Relaxed point defects in Ba6Ge2O (P21/c)

Each is one defect in a periodic cell, named by the atoms that it adds and removes. Nearby atoms may have rearranged, and its site needn't be the most stable one. Unless it was free, the lattice is the bulk crystal's, which may come from another functional.

Ge in place of one Ba atom (Ba35Ge13O6, charge -5, atomic moments summing to 0.3 μB), relaxed in r2SCAN:
54
Lattice="7.6115 8.1342 0.0059 7.6333 0 11.025 7.5897 -8.1342 -11.0132" pbc="T T T"
Ge 11.861 -0.968 -8.459
Ba 10.948 -4.02 -8.187
Ba 15.372 0.694 -8.11
Ba 13.981 -2.716 -6.172
Ba 5.949 -3.579 -6.125
O 11.737 -4.08 -5.471
Ba 10.735 -1.099 -5.212
Ba 9.335 2.562 -4.987
Ba 17.649 -1.385 -4.859
Ba 9.399 -5.181 -4.672
Ba 12.491 -4.225 -2.915
Ge 15.615 -3.242 -2.866
Ba 14.472 0.196 -2.751
Ba 6.888 -0.539 -2.731
Ba 11.881 3.862 -2.728
Ge 18.848 0.77 -2.63
Ge 7.468 -3.789 -2.41
Ge 11.174 0.598 -2.418
Ba 16.564 -5.567 -0.638
Ba 9.749 -1.621 -0.599
Ba 8.855 2.374 -0.564
Ba 17.438 -1.491 -0.5
Ba 2.225 -1.25 -0.263
Ba 16.672 2.376 -0.267
O 7.553 -0.147 -0.025
O 15.228 0.068 0.023
O 15.214 -8.026 0.056
Ba 13.663 -2.154 0.488
Ba 5.356 1.302 0.536
Ba 12.866 -6.481 0.597
Ba 12.946 1.538 0.625
Ba 6.437 5.689 0.623
Ba 6.12 -2.508 0.695
Ge 15.441 -4.18 2.215
Ba 8.43 0.119 2.612
Ge 7.344 3.167 2.662
Ge 3.885 -0.603 2.828
Ge 11.651 -0.577 2.81
Ba 15.986 -0.155 2.767
Ge 14.841 3.383 2.825
Ba 10.414 -3.764 3.009
Ba 10.511 4.32 2.964
Ge 18.846 1.316 3.359
Ba 5.313 1.575 4.922
Ba 12.915 1.565 4.911
Ba 13.628 5.479 5.001
O 11.492 3.94 5.518
O 11.14 -3.689 5.735
Ba 10.055 -1.461 6.205
Ba 9.312 2.605 6.161
Ba 12.287 3.808 8.19
Ge 15.468 4.709 8.287
Ge 11.337 0.632 8.432
Ba 6.799 -0.262 8.521

Ge in place of one O atom (Ba36Ge13O5, charge -2), relaxed in r2SCAN:
54
Lattice="7.6115 8.1342 0.0059 7.6333 0 11.025 7.5897 -8.1342 -11.0132" pbc="T T T"
Ge 7.393 -4.463 -8.209
Ba 8.721 -7.659 -8.138
Ba 10.604 -3.759 -8.087
Ge 11.409 -0.598 -8.093
Ba 12.851 1.697 -6.195
Ba 13.656 -2.551 -6.086
Ba 5.973 -2.531 -6.017
O 11.43 -4.027 -5.452
O 11.416 4.041 -5.504
Ba 9.233 2.503 -4.98
Ba 9.164 -5.463 -4.864
Ba 10.025 -1.618 -4.881
Ba 17.624 -1.676 -4.829
Ba 12.218 -4.323 -2.856
Ba 12.242 3.738 -2.871
Ge 15.395 -3.379 -2.847
Ge 7.807 -3.46 -2.701
Ba 6.912 -0.197 -2.661
Ge 11.248 0.561 -2.715
Ge 18.608 0.664 -2.739
Ba 14.487 -0.207 -2.635
Ba 2.522 -1.626 -0.789
Ba 16.657 -5.444 -0.636
Ba 9.858 -1.465 -0.557
Ba 9.034 2.394 -0.554
Ba 16.596 2.465 -0.56
Ba 17.468 -1.403 -0.508
O 7.654 0.008 0.005
O 15.172 -0.022 0.022
Ge 7.635 8.107 0.039
Ba 5.359 1.382 0.548
Ba 6.233 -2.489 0.601
Ba 13.79 -2.412 0.584
Ba 12.964 1.448 0.594
Ba 6.173 5.42 0.677
Ba 20.329 1.583 0.794
Ge 11.584 -0.593 2.749
Ba 8.34 0.187 2.67
Ba 15.901 0.178 2.691
Ge 15.029 3.442 2.736
Ge 4.262 -0.672 2.792
Ba 10.6 -3.777 2.889
Ge 7.423 3.356 2.883
Ba 10.596 4.343 2.89
Ba 12.799 1.606 4.905
Ba 5.224 1.661 4.885
Ba 13.679 5.441 4.91
O 11.396 4.024 5.486
Ba 9.174 2.544 6.108
Ba 9.99 -1.716 6.199
Ge 11.403 0.586 8.109
Ba 12.229 3.743 8.125
Ge 15.445 4.447 8.228
Ba 14.158 7.661 8.195

Ge in place of one O atom (Ba36Ge13O5, charge -1, atomic moments summing to 0.3 μB), relaxed in r2SCAN:
54
Lattice="7.6115 8.1342 0.0059 7.6333 0 11.025 7.5897 -8.1342 -11.0132" pbc="T T T"
Ge 7.451 -4.481 -8.202
Ge 11.448 -0.641 -8.117
Ba 16.284 0.44 -8.116
Ba 10.657 -3.791 -8.045
Ba 12.84 1.689 -6.201
Ba 13.66 -2.561 -6.077
Ba 5.986 -2.542 -6.033
O 11.409 -4.027 -5.452
O 11.414 4.045 -5.502
Ba 9.22 2.515 -4.964
Ba 9.152 -5.467 -4.852
Ba 10.016 -1.61 -4.872
Ba 17.622 -1.661 -4.839
Ba 12.227 -4.32 -2.857
Ba 12.246 3.741 -2.876
Ge 15.431 -3.4 -2.796
Ge 7.803 -3.451 -2.701
Ba 6.901 -0.19 -2.658
Ge 11.232 0.574 -2.714
Ge 18.617 0.655 -2.73
Ba 14.454 -0.207 -2.642
Ba 2.536 -1.605 -0.758
Ba 16.701 -5.502 -0.601
Ba 9.858 -1.462 -0.555
Ba 9.03 2.416 -0.562
Ba 16.592 2.481 -0.565
Ba 17.396 -1.399 -0.529
O 7.653 0.009 0.018
O 15.175 -0.025 0.012
Ge 7.624 8.116 0.024
Ba 6.236 -2.504 0.604
Ba 13.798 -2.434 0.593
Ba 5.434 1.38 0.567
Ba 12.966 1.441 0.593
Ba 6.134 5.482 0.638
Ba 20.306 1.572 0.771
Ba 8.376 0.189 2.676
Ba 15.923 0.17 2.689
Ge 15.031 3.43 2.736
Ge 4.235 -0.666 2.776
Ge 11.599 -0.603 2.752
Ge 7.393 3.381 2.833
Ba 10.591 -3.773 2.899
Ba 10.595 4.324 2.893
Ba 5.222 1.646 4.887
Ba 12.813 1.595 4.9
Ba 13.688 5.447 4.892
O 11.421 4.02 5.49
Ba 9.173 2.551 6.108
Ba 10.002 -1.705 6.214
Ge 11.373 0.626 8.14
Ba 12.183 3.773 8.08
Ba 6.573 -0.449 8.159
Ge 15.393 4.466 8.223

Ge in place of one O atom (Ba36Ge13O5, charge +1, atomic moments summing to 0.3 μB), relaxed in r2SCAN:
54
Lattice="7.6115 8.1342 0.0059 7.6333 0 11.025 7.5897 -8.1342 -11.0132" pbc="T T T"
Ge 7.42 -4.479 -8.252
Ge 11.462 -0.632 -8.12
Ba 16.301 0.44 -8.09
Ba 10.635 -3.789 -8.047
Ba 12.849 1.661 -6.168
Ba 13.677 -2.555 -6.096
Ba 6.025 -2.56 -6.028
O 11.41 -4.061 -5.47
O 11.403 4.068 -5.489
Ba 10.011 -1.591 -4.881
Ba 9.199 2.51 -4.947
Ba 9.132 -5.474 -4.833
Ba 17.65 -1.617 -4.81
Ba 12.168 -4.251 -2.887
Ba 12.233 3.74 -2.871
Ge 15.393 -3.413 -2.822
Ge 7.808 -3.472 -2.652
Ba 6.859 -0.209 -2.66
Ba 14.44 -0.221 -2.663
Ge 11.225 0.566 -2.689
Ge 18.676 0.702 -2.702
Ba 2.53 -1.62 -0.807
Ba 16.671 -5.487 -0.601
Ba 9 2.447 -0.578
Ba 9.805 -1.455 -0.543
Ba 17.44 -1.396 -0.538
Ba 16.552 2.394 -0.529
O 7.653 0.017 0.021
O 15.189 -0.015 0.008
Ge 7.634 8.086 0.068
Ba 6.231 -2.531 0.621
Ba 13.828 -2.358 0.575
Ba 5.404 1.369 0.578
Ba 12.926 1.439 0.606
Ba 6.133 5.458 0.663
Ba 20.352 1.565 0.764
Ba 8.33 0.157 2.634
Ge 11.577 -0.674 2.734
Ba 15.943 0.179 2.715
Ge 4.266 -0.64 2.838
Ge 15.093 3.438 2.756
Ba 10.679 -3.87 2.917
Ge 7.382 3.335 2.853
Ba 10.56 4.377 2.882
Ba 12.801 1.563 4.866
Ba 5.202 1.696 4.941
Ba 13.661 5.406 4.93
O 11.423 4.026 5.485
Ba 10.03 -1.74 6.096
Ba 9.209 2.609 6.056
Ge 11.326 0.597 8.061
Ba 12.202 3.757 8.087
Ba 6.685 -0.335 8.176
Ge 15.402 4.539 8.19

O in place of one Ba atom (Ba35Ge12O7, charge -4), relaxed in r2SCAN:
54
Lattice="7.6115 8.1342 0.0059 7.6333 0 11.025 7.5897 -8.1342 -11.0132" pbc="T T T"
Ge 11.506 -0.746 -8.458
Ge 7.575 -4.667 -8.401
Ba 16.031 0.279 -8.41
Ba 10.734 -3.92 -8.191
Ba 12.607 1.328 -6.16
Ba 13.537 -2.565 -6.055
O 11.421 3.434 -5.594
O 11.323 -4.05 -5.502
Ba 9.096 -5.527 -4.956
Ba 17.561 -1.623 -4.991
Ba 9.754 -1.806 -4.838
O 4.867 -2.046 -4.446
Ba 12.399 3.828 -3.185
Ba 6.4 -0.707 -3.141
Ba 12.162 -4.352 -2.89
Ge 11.314 0.339 -2.876
Ge 15.383 -3.379 -2.773
Ge 18.813 0.536 -2.809
Ba 14.559 -0.138 -2.638
Ge 8.044 -3.732 -2.454
Ba 9.052 2.181 -0.991
Ba 16.529 -5.602 -0.591
Ba 17.471 -1.473 -0.57
Ba 9.838 6.688 -0.61
Ba 9.889 -1.544 -0.484
Ba 16.822 2.431 -0.212
O 15.188 -8.116 0.005
O 15.286 0.003 -0.004
O 7.65 -0.057 0.066
Ba 5.392 1.367 0.343
Ba 13.067 1.596 0.37
Ba 6.272 -2.435 0.531
Ba 13.734 -2.444 0.513
Ba 6.287 5.635 0.583
Ba 13.011 -6.649 0.663
Ge 11.575 -0.276 2.497
Ge 4.003 -0.631 2.647
Ba 15.863 0.051 2.637
Ba 8.391 0.283 2.603
Ge 14.797 3.369 2.727
Ge 7.334 3.488 2.823
Ba 10.622 4.199 2.758
Ba 12.802 -2.897 4.226
Ba 5.167 1.587 4.83
Ba 13.577 5.542 4.842
Ba 12.764 1.575 4.884
O 11.344 4.15 5.438
Ba 16.681 2.751 5.692
Ba 9.132 2.689 6.068
Ba 10.111 -1.463 6.325
Ba 12.172 3.964 8.098
Ge 15.429 4.695 8.202
Ba 6.823 -0.209 8.365
Ge 11.031 0.929 8.415

O in place of one Ba atom (Ba35Ge12O7, charge +1, atomic moments summing to 0.3 μB), relaxed in r2SCAN:
54
Lattice="7.6115 8.1342 0.0059 7.6333 0 11.025 7.5897 -8.1342 -11.0132" pbc="T T T"
Ge 7.522 -4.697 -8.382
Ba 15.817 0.084 -8.375
Ba 10.853 -3.678 -8.283
Ge 11.329 -0.399 -8.022
Ba 13.73 -2.53 -6.171
Ba 13.065 1.547 -6.068
O 11.431 -4.051 -5.615
O 15.219 -0.071 -5.622
Ba 9.151 -5.671 -5.189
Ba 17.408 -1.573 -5.082
Ba 10.047 -1.744 -4.955
Ba 12.196 -4.425 -2.996
Ba 12.076 3.861 -2.99
Ge 7.737 -3.529 -2.937
Ba 14.528 -0.214 -2.904
Ge 18.734 0.516 -2.9
Ge 15.387 -3.462 -2.821
Ge 11.207 0.595 -2.777
Ba 6.815 -0.258 -2.703
Ba 17.411 -1.473 -0.675
Ba 16.572 2.447 -0.739
Ba 8.803 2.455 -0.653
Ba 16.528 -5.722 -0.599
Ba 9.827 -1.474 -0.634
Ba 9.525 6.598 -0.533
O 15.217 -0.021 -0.151
O 15.262 -7.926 -0.136
O 7.505 -0.016 -0.09
Ba 13.813 -2.567 0.43
Ba 12.963 1.367 0.37
Ba 6.121 -2.375 0.501
Ba 20.516 1.177 0.553
Ba 5.309 1.469 0.567
Ba 15.796 0.171 2.484
Ba 8.449 0.204 2.576
Ge 14.966 3.447 2.56
Ge 3.89 -0.689 2.653
Ge 11.688 -0.664 2.664
Ge 7.462 3.405 2.741
Ba 10.649 -3.976 2.775
Ba 10.688 4.172 2.865
Ba 13.631 -2.7 4.821
Ba 5.23 1.586 4.774
Ba 12.818 1.633 4.882
Ba 13.68 5.454 4.873
O 11.461 3.887 5.44
O 19.094 3.989 5.419
Ba 16.97 2.427 5.878
Ba 10.013 -1.635 6.073
Ba 9.162 2.528 6.104
Ge 15.453 4.486 7.945
Ba 12.186 3.85 8.102
Ge 11.233 0.54 8.324
Ba 6.694 -0.456 8.425

O in place of one Ge atom (Ba36Ge11O7, charge +2), relaxed in r2SCAN:
54
Lattice="7.6115 8.1342 0.0059 7.6333 0 11.025 7.5897 -8.1342 -11.0132" pbc="T T T"
Ba 15.98 0.207 -8.438
Ge 7.362 -4.666 -8.251
Ge 11.608 -0.618 -8.278
Ba 10.555 -3.797 -8.087
Ba 12.883 1.727 -6.415
Ba 13.63 -2.688 -6.101
Ba 6.115 -2.715 -5.768
O 11.512 -4.206 -5.552
O 11.472 3.849 -5.482
Ba 9.204 -5.47 -4.872
Ba 17.494 -1.606 -4.862
Ba 10.341 -1.237 -4.636
Ba 12.194 -4.418 -2.9
Ba 11.826 2.848 -2.929
Ge 15.37 -3.44 -2.762
Ge 18.872 0.552 -2.753
Ge 8.118 -3.178 -2.748
O 11.491 0.188 -2.734
Ba 6.765 -0.087 -2.62
Ba 14.054 -0.353 -2.497
Ba 10.108 -1.021 -0.808
Ba 16.596 2.526 -0.65
Ba 16.579 -5.67 -0.623
Ba 17.366 -1.433 -0.6
Ba 9.859 6.618 -0.625
Ba 8.674 2.623 -0.352
O 7.644 0.136 -0.074
O 7.611 8.09 -0.015
O 15.148 -0.065 0.142
Ba 6.328 -2.448 0.351
Ba 12.957 -6.725 0.483
Ba 5.236 1.421 0.578
Ba 13.853 -2.416 0.732
Ba 6.117 5.734 0.652
Ba 13.127 1.533 0.915
Ba 8.491 0.186 2.627
Ge 3.961 -0.686 2.677
Ba 16.066 0.172 2.717
Ge 7.422 3.459 2.716
Ge 15.067 3.556 2.689
Ba 10.749 -3.716 2.787
Ba 10.657 4.247 2.882
Ge 11.734 -0.585 2.971
Ba 5.212 1.589 4.816
Ba 13.568 5.62 4.824
Ba 12.815 1.666 5.098
O 11.372 4.087 5.506
Ba 16.596 2.899 5.704
Ba 9.164 2.604 6.094
Ba 10.11 -1.633 6.211
Ba 12.153 3.954 8.163
Ge 15.44 4.574 8.205
Ge 11.173 0.689 8.3
Ba 6.883 -0.304 8.355

O in place of one Ge atom (Ba36Ge11O7, charge -2), relaxed in r2SCAN:
54
Lattice="7.6115 8.1342 0.0059 7.6333 0 11.025 7.5897 -8.1342 -11.0132" pbc="T T T"
Ge 7.43 -4.603 -8.368
Ba 16.083 0.265 -8.428
Ge 11.676 -0.569 -8.218
Ba 10.626 -3.736 -8.051
Ba 13.011 1.773 -6.329
Ba 13.627 -2.553 -6.057
Ba 6.109 -2.547 -6.121
O 11.541 -4.177 -5.514
O 3.93 -4.1 -5.502
Ba 9.292 -5.462 -4.899
Ba 17.663 -1.598 -4.908
Ba 9.233 2.387 -4.693
Ba 10.039 -1.218 -4.502
Ba 12.398 3.744 -2.971
Ba 12.317 -4.299 -2.902
Ge 7.936 -3.44 -2.757
O 9.126 0.509 -2.78
Ge 15.543 -3.423 -2.742
Ge 18.841 0.605 -2.711
Ba 6.679 -0.27 -2.643
Ba 14.534 -0.184 -2.605
Ba 9.861 -1.231 -0.813
Ba 8.925 2.306 -0.784
Ba 16.624 -5.676 -0.589
Ba 16.688 2.511 -0.579
Ba 9.883 6.603 -0.647
Ba 17.467 -1.463 -0.534
O 15.283 0.003 0.049
O 7.644 8.103 -0.01
O 7.519 -0.063 0.094
Ba 12.995 -6.707 0.535
Ba 6.28 -2.445 0.595
Ba 13.763 -2.408 0.563
Ba 5.351 1.465 0.607
Ba 6.265 5.679 0.613
Ba 13.108 1.467 0.725
Ba 8.478 0.235 2.634
Ge 4.055 -0.69 2.733
Ba 16.106 0.232 2.682
Ge 11.692 -0.59 2.822
Ge 15.069 3.447 2.757
Ge 7.409 3.463 2.754
Ba 10.639 -3.801 2.931
Ba 10.643 4.243 2.856
Ba 5.254 1.617 4.834
Ba 12.836 1.655 4.937
Ba 13.72 5.476 4.946
O 11.435 4.076 5.492
Ba 9.196 2.627 6.071
Ba 10.082 -1.718 6.212
Ba 12.161 3.884 8.149
Ge 11.078 0.74 8.253
Ge 15.417 4.666 8.253
Ba 6.872 -0.223 8.368

O in place of one Ge atom (Ba36Ge11O7, charge +1, atomic moments summing to 0.3 μB), relaxed in r2SCAN:
54
Lattice="7.6115 8.1342 0.0059 7.6333 0 11.025 7.5897 -8.1342 -11.0132" pbc="T T T"
Ba 15.928 0.22 -8.412
Ge 11.603 -0.625 -8.341
Ge 7.361 -4.668 -8.242
Ba 10.542 -3.78 -8.072
Ba 12.778 1.758 -6.426
Ba 13.606 -2.699 -6.094
Ba 6.139 -2.728 -5.748
O 11.536 -4.266 -5.582
O 11.437 3.983 -5.498
Ba 9.195 -5.444 -4.887
Ba 17.507 -1.632 -4.888
Ba 10.404 -1.051 -4.538
Ba 12.149 -4.387 -2.912
Ba 11.663 2.726 -2.937
Ge 15.365 -3.471 -2.754
Ge 18.865 0.55 -2.777
Ge 8.217 -3.128 -2.742
Ba 6.815 -0.061 -2.645
Ba 14.167 -0.349 -2.497
O 11.652 0.075 -2.465
Ba 10.15 -1.037 -0.7
Ba 16.595 -5.678 -0.61
Ba 17.398 -1.428 -0.58
Ba 16.592 2.546 -0.627
Ba 9.846 6.639 -0.61
Ba 8.603 2.586 -0.344
O 7.597 0.12 -0.044
O 15.146 -0.081 0.111
Ba 6.328 -2.424 0.264
Ba 12.962 -6.715 0.453
Ba 5.22 1.398 0.604
Ba 6.135 5.715 0.64
Ba 13.863 -2.437 0.739
Ba 13.06 1.496 0.802
Ba 8.519 0.184 2.635
Ge 15.015 3.556 2.573
Ge 3.917 -0.71 2.691
Ba 16.025 0.196 2.712
Ge 7.42 3.446 2.745
Ba 10.725 -3.689 2.808
Ge 11.763 -0.592 2.939
Ba 10.671 4.207 2.866
Ba 5.208 1.564 4.826
Ba 13.58 5.598 4.77
Ba 12.806 1.632 5.041
O 11.373 4.097 5.498
Ba 16.529 2.98 5.661
Ba 9.176 2.596 6.11
Ba 10.177 -1.677 6.229
Ba 12.191 3.954 8.154
Ge 15.464 4.612 8.227
Ba 6.883 -0.31 8.335
Ge 11.202 0.7 8.321
O 15.246 8.107 11.008

O in place of one Ge atom (Ba36Ge11O7, charge -1, atomic moments summing to 0.3 μB), relaxed in r2SCAN:
54
Lattice="7.6115 8.1342 0.0059 7.6333 0 11.025 7.5897 -8.1342 -11.0132" pbc="T T T"
Ge 7.442 -4.621 -8.364
Ba 16.078 0.244 -8.418
Ge 11.658 -0.592 -8.239
Ba 10.634 -3.761 -8.058
Ba 13.003 1.736 -6.325
Ba 13.617 -2.564 -6.072
O 11.541 -4.205 -5.513
O 3.928 -4.118 -5.498
Ba 9.27 -5.464 -4.891
Ba 17.659 -1.599 -4.917
Ba 9.243 2.428 -4.7
Ba 10 -1.216 -4.511
Ba 12.434 3.778 -2.973
Ba 12.287 -4.29 -2.889
O 9.153 0.545 -2.791
Ge 7.951 -3.402 -2.721
Ge 15.522 -3.441 -2.738
Ge 18.844 0.612 -2.712
Ba 6.702 -0.245 -2.648
Ba 14.531 -0.228 -2.613
Ba 9.876 -1.174 -0.811
Ba 8.914 2.335 -0.784
Ba 16.622 -5.678 -0.579
Ba 16.701 2.489 -0.57
Ba 9.867 6.613 -0.644
Ba 17.474 -1.463 -0.533
O 15.282 0.002 0.046
O 7.647 8.087 -0.007
O 7.543 -0.06 0.091
Ba 13.007 -6.719 0.545
Ba 6.298 -2.43 0.596
Ba 13.78 -2.406 0.566
Ba 5.352 1.455 0.611
Ba 6.258 5.673 0.611
Ba 13.124 1.482 0.737
Ba 8.491 0.255 2.629
Ge 4.049 -0.686 2.727
Ba 16.112 0.233 2.686
Ge 7.417 3.467 2.748
Ge 11.695 -0.593 2.821
Ge 15.054 3.449 2.771
Ba 10.653 4.235 2.848
Ba 10.631 -3.817 2.92
Ba 13.728 -2.559 4.87
Ba 5.258 1.614 4.852
Ba 13.703 5.487 4.943
Ba 12.847 1.651 4.951
O 11.43 4.071 5.492
Ba 9.193 2.626 6.071
Ba 10.068 -1.692 6.19
Ba 12.145 3.883 8.16
Ge 15.395 4.671 8.24
Ge 11.096 0.705 8.257
Ba 6.866 -0.218 8.374
